Relaxed structures: R-3c AlF3(01-12) on R-3 BaSnF6(01-12)

3 cells of AlF3(01-12) on 2 of BaSnF6(01-12), with [01-1-1] along [01-1-1]; the film is strained by +1.8% and −2.4% in the plane and +0.3% along its normal. The learned potential PET-MAD placed the film on the substrate, for up to three pairs of terminations. DFT then relaxed up to 6 Å on each side of the interface, with the rest of the substrate held and the rest of the film rigid, and the same atoms of each slab alone.

The interface (36 Al, 12 Ba, 180 F and 12 Sn atoms), relaxed in r2SCAN+rVV10:
240
Lattice="4.8797 0 0 0 14.64 0 0 0 53.76" pbc="T T F"
F 3.314 6.936 6.574
F 3.314 14.256 6.574
F 0.232 1.645 7.567
F 0.232 8.965 7.567
F 0.679 5.899 7.838
F 0.679 13.218 7.838
Sn 4.227 7.311 8.219
Sn 4.227 14.631 8.219
Ba 1.837 3.636 8.518
Ba 1.837 10.956 8.518
F 2.714 1.14 8.886
F 2.714 8.46 8.886
F 3.203 5.864 9.202
F 3.203 13.184 9.202
F 4.195 3.308 9.773
F 4.195 10.628 9.773
F 0.084 0.346 10.046
F 0.084 7.666 10.046
F 0.944 5.145 10.74
F 0.944 12.465 10.74
F 1.539 2.564 11.071
F 1.539 9.884 11.071
Ba 2.449 7.314 11.49
Ba 2.449 14.633 11.49
Sn 4.864 3.664 11.61
Sn 4.864 10.984 11.61
F 3.284 4.735 12.092
F 3.284 12.055 12.092
F 3.926 2.158 12.461
F 3.926 9.478 12.461
F 4.809 6.905 12.944
F 4.809 14.225 12.944
F 0.676 4.075 13.402
F 0.676 11.395 13.402
F 1.56 1.502 13.885
F 1.56 8.822 13.885
F 2.182 6.233 14.245
F 2.182 13.553 14.245
Sn 0.608 0 14.758
Ba 3.048 3.66 14.758
Sn 0.608 7.32 14.758
Ba 3.048 10.98 14.758
F 3.914 1.087 15.271
F 3.914 8.407 15.271
F 4.536 5.818 15.63
F 4.536 13.138 15.63
F 0.54 3.245 16.113
F 0.54 10.565 16.113
F 1.287 0.415 16.571
F 1.287 7.735 16.571
F 2.17 5.162 17.054
F 2.17 12.482 17.054
F 2.793 2.573 17.414
F 2.793 9.893 17.414
Ba 3.659 0 17.927
Sn 1.219 3.66 17.927
Ba 3.659 7.32 17.927
Sn 1.219 10.98 17.927
F 4.524 4.747 18.44
F 4.524 12.067 18.44
F 0.267 2.158 18.799
F 0.267 9.478 18.799
F 1.15 6.905 19.282
F 1.15 14.225 19.282
F 1.898 4.075 19.74
F 1.898 11.395 19.74
F 2.792 8.856 20.228
F 2.764 1.457 20.277
F 3.411 6.268 20.595
F 3.398 13.529 20.592
Sn 1.843 7.348 21.053
Ba 4.247 11.011 21.144
Sn 1.813 14.589 21.117
Ba 4.24 3.607 21.16
F 0.301 8.482 21.566
F 0.249 1.005 21.673
F 0.848 5.859 21.849
F 0.96 12.994 21.885
F 1.762 3.252 22.365
F 2.498 0.24 22.944
F 2.534 7.759 22.862
F 1.783 10.377 23.017
F 3.043 5.316 23.568
F 3.703 12.23 23.552
F 3.832 2.704 23.821
Ba 0.036 7.185 24.068
F 0.509 4.687 24.242
F 4.066 9.629 24.246
Sn 2.185 3.694 24.272
Ba 4.806 0.033 24.442
Sn 2.686 10.952 24.663
F 1.46 2.06 24.942
F 1.347 12.271 24.991
F 1.867 9.656 26.019
F 2.133 4.532 26.142
F 4.043 6.449 26.223
F 3.961 11.424 26.165
F 1.759 14.525 26.307
F 4.085 1.427 26.364
F 0.867 7.797 27.509
F 0.923 2.823 27.658
F 3.324 8.297 27.671
F 0.877 12.608 27.661
F 3.346 13.205 27.722
F 3.414 3.38 27.821
Al 4.278 6.754 27.92
Al 1.847 9.232 27.935
Al 4.299 1.852 28.024
Al 1.908 4.273 27.972
Al 4.267 11.72 27.978
Al 1.845 14.15 27.995
F 0.45 5.302 28.091
F 0.355 10.2 28.062
F 2.786 10.721 28.247
F 2.822 5.799 28.324
F 0.353 0.378 28.417
F 2.793 0.953 28.481
F 1.889 3.88 29.731
F 4.473 7.161 29.664
F 1.876 8.797 29.673
F 4.394 12.049 29.721
F 1.957 13.584 29.73
F 4.46 2.339 29.761
F 3.542 0.373 31.118
F 1.097 0.901 31.143
F 3.529 5.256 31.107
F 1.095 5.787 31.138
F 3.516 10.14 31.104
F 1.084 10.669 31.133
Al 4.497 6.727 31.441
Al 2.042 9.188 31.449
Al 4.501 1.859 31.467
Al 2.049 4.294 31.464
Al 4.488 11.625 31.469
Al 2.058 14.065 31.453
F 3.019 7.703 31.715
F 3.019 2.82 31.785
F 0.579 3.346 31.836
F 0.579 8.214 31.79
F 3.014 12.572 31.791
F 0.576 13.1 31.804
F 4.578 1.384 33.194
F 2.162 4.768 33.193
F 4.578 6.264 33.194
F 2.162 9.648 33.193
F 4.578 11.144 33.194
F 2.162 14.528 33.193
F 1.278 2.821 34.58
F 3.722 3.339 34.593
F 1.278 7.701 34.58
F 3.722 8.219 34.593
F 1.278 12.581 34.58
F 3.722 13.099 34.593
Al 4.687 1.858 34.926
Al 2.247 4.298 34.927
Al 4.687 6.738 34.926
Al 2.247 9.178 34.927
Al 4.687 11.618 34.926
Al 2.247 14.058 34.927
F 0.773 0.379 35.261
F 3.216 0.895 35.273
F 0.773 5.259 35.261
F 3.216 5.775 35.273
F 0.773 10.139 35.261
F 3.216 10.655 35.273
F 4.795 2.328 36.66
F 2.331 3.824 36.661
F 4.795 7.208 36.66
F 2.331 8.704 36.661
F 4.795 12.088 36.66
F 2.331 13.584 36.661
F 3.911 0.381 38.046
F 3.911 5.261 38.046
F 3.911 10.141 38.046
F 1.475 0.899 38.059
F 1.475 5.779 38.059
F 1.475 10.659 38.059
Al 0 1.858 38.394
Al 2.44 4.298 38.393
Al 0 6.738 38.394
Al 2.44 9.178 38.393
Al 0 11.618 38.394
Al 2.44 14.058 38.393
F 3.406 2.819 38.727
F 0.969 3.335 38.739
F 3.406 7.699 38.727
F 0.969 8.215 38.739
F 3.406 12.579 38.727
F 0.969 13.095 38.739
F 0.084 1.384 40.127
F 2.548 4.768 40.126
F 0.084 6.264 40.127
F 2.548 9.648 40.126
F 0.084 11.144 40.127
F 2.548 14.528 40.126
F 1.664 2.821 41.512
F 4.108 3.339 41.526
F 1.664 7.701 41.512
F 4.108 8.219 41.526
F 1.664 12.581 41.512
F 4.108 13.099 41.526
Al 0.192 1.852 41.824
Al 0.192 6.732 41.824
Al 0.192 11.612 41.824
Al 2.636 4.29 41.907
Al 2.636 9.17 41.907
Al 2.636 14.05 41.907
F 1.16 0.383 42.211
F 3.604 0.899 42.216
F 1.16 5.263 42.211
F 3.604 5.779 42.216
F 1.16 10.143 42.211
F 3.604 10.659 42.216
F 0.306 2.371 43.53
F 0.306 7.251 43.53
F 0.306 12.131 43.53
F 2.725 3.853 43.672
F 2.725 8.733 43.672
F 2.725 13.613 43.672
F 4.309 0.372 45.037
F 4.309 5.252 45.037
F 4.309 10.132 45.037
F 1.789 0.834 45.104
F 1.789 5.714 45.104
F 1.789 10.594 45.104
Al 0.371 1.855 45.181
Al 0.371 6.735 45.181
Al 0.371 11.615 45.181
Al 2.833 4.259 45.54
Al 2.833 9.139 45.54
Al 2.833 14.019 45.54
F 3.841 2.735 45.716
F 3.841 7.615 45.716
F 3.841 12.495 45.716
F 1.364 3.187 45.763
F 1.364 8.067 45.763
F 1.364 12.947 45.763
F 2.964 4.732 47.136
F 2.964 9.612 47.136
F 2.964 14.492 47.136

The strained slab of R-3c AlF3(01-12) alone (36 Al and 108 F atoms), relaxed in r2SCAN+rVV10:
144
Lattice="4.8797 0 0 0 14.64 0 0 0 34.56" pbc="T T F"
F 4.197 1.39 6.847
F 4.213 6.251 6.849
F 4.2 11.185 6.839
F 0.893 2.95 8.204
F 3.309 3.395 8.247
F 0.905 7.817 8.204
F 3.299 8.257 8.239
F 0.903 12.705 8.224
F 3.305 13.158 8.267
Al 4.314 1.869 8.437
Al 4.32 6.741 8.436
Al 4.314 11.634 8.438
Al 1.896 4.27 8.78
Al 1.897 9.148 8.774
Al 1.895 14.04 8.787
F 0.477 0.416 8.886
F 2.84 0.877 8.935
F 0.474 5.283 8.886
F 2.844 5.749 8.922
F 0.489 10.18 8.86
F 2.833 10.634 8.91
F 4.431 2.283 10.291
F 4.419 7.168 10.289
F 4.428 12.043 10.29
F 1.968 3.757 10.431
F 1.967 8.64 10.426
F 1.961 13.518 10.434
F 3.544 0.355 11.75
F 1.103 0.866 11.749
F 3.543 10.115 11.748
F 1.105 10.626 11.746
F 3.54 5.237 11.75
F 1.105 5.75 11.754
Al 4.512 1.843 12.05
Al 4.511 6.723 12.049
Al 4.513 11.602 12.05
Al 2.074 4.279 12.135
Al 2.075 9.159 12.134
Al 2.075 14.04 12.136
F 3.05 2.801 12.44
F 0.593 3.318 12.442
F 3.046 7.679 12.438
F 0.597 8.195 12.439
F 3.051 12.562 12.438
F 0.593 13.079 12.438
F 4.603 1.385 13.83
F 2.187 4.769 13.829
F 4.603 6.265 13.83
F 2.187 9.649 13.829
F 4.603 11.145 13.83
F 2.187 14.529 13.829
F 1.303 2.822 15.216
F 3.747 3.34 15.229
F 1.303 7.702 15.216
F 3.747 8.22 15.229
F 1.303 12.582 15.216
F 3.747 13.1 15.229
Al 4.712 1.859 15.562
Al 2.272 4.299 15.563
Al 4.712 6.739 15.562
Al 2.272 9.179 15.563
Al 4.712 11.619 15.562
Al 2.272 14.059 15.563
F 0.798 0.38 15.896
F 3.241 0.896 15.908
F 0.798 5.26 15.896
F 3.241 5.776 15.908
F 0.798 10.14 15.896
F 3.241 10.656 15.908
F 4.82 2.329 17.295
F 2.356 3.825 17.297
F 4.82 7.209 17.295
F 2.356 8.705 17.297
F 4.82 12.089 17.295
F 2.356 13.585 17.297
F 3.936 0.382 18.682
F 1.5 0.9 18.695
F 3.936 5.262 18.682
F 1.5 5.78 18.695
F 3.936 10.142 18.682
F 1.5 10.66 18.695
Al 0.025 1.859 19.029
Al 2.465 4.299 19.029
Al 0.025 6.739 19.029
Al 2.465 9.179 19.029
Al 0.025 11.619 19.029
Al 2.465 14.059 19.029
F 3.431 2.82 19.363
F 0.994 3.336 19.375
F 3.431 7.7 19.363
F 0.994 8.216 19.375
F 3.431 12.58 19.363
F 0.994 13.096 19.375
F 0.109 1.385 20.763
F 2.573 4.769 20.762
F 0.109 6.265 20.763
F 2.573 9.649 20.762
F 0.109 11.145 20.763
F 2.573 14.529 20.762
F 1.689 2.822 22.148
F 1.689 7.702 22.148
F 1.689 12.582 22.148
F 4.133 3.34 22.161
F 4.133 8.22 22.161
F 4.133 13.1 22.161
Al 0.217 1.853 22.46
Al 2.661 4.291 22.543
Al 0.217 6.733 22.46
Al 2.661 9.171 22.543
Al 0.217 11.613 22.46
Al 2.661 14.051 22.543
F 1.185 0.384 22.846
F 1.185 5.264 22.846
F 1.185 10.144 22.846
F 3.629 0.9 22.852
F 3.629 5.78 22.852
F 3.629 10.66 22.852
F 0.331 2.372 24.166
F 0.331 7.252 24.166
F 0.331 12.132 24.166
F 2.751 3.854 24.307
F 2.751 8.734 24.307
F 2.751 13.614 24.307
F 4.334 0.373 25.673
F 1.814 0.835 25.74
F 4.334 5.253 25.673
F 1.814 5.715 25.74
F 4.334 10.133 25.673
F 1.814 10.595 25.74
Al 0.396 1.856 25.816
Al 0.396 6.736 25.816
Al 0.396 11.616 25.816
Al 2.858 4.26 26.176
Al 2.858 9.14 26.176
Al 2.858 14.02 26.176
F 3.866 2.736 26.352
F 1.389 3.188 26.398
F 3.866 7.616 26.352
F 1.389 8.068 26.398
F 3.866 12.496 26.352
F 1.389 12.948 26.398
F 2.989 4.733 27.771
F 2.989 9.613 27.771
F 2.989 14.493 27.771
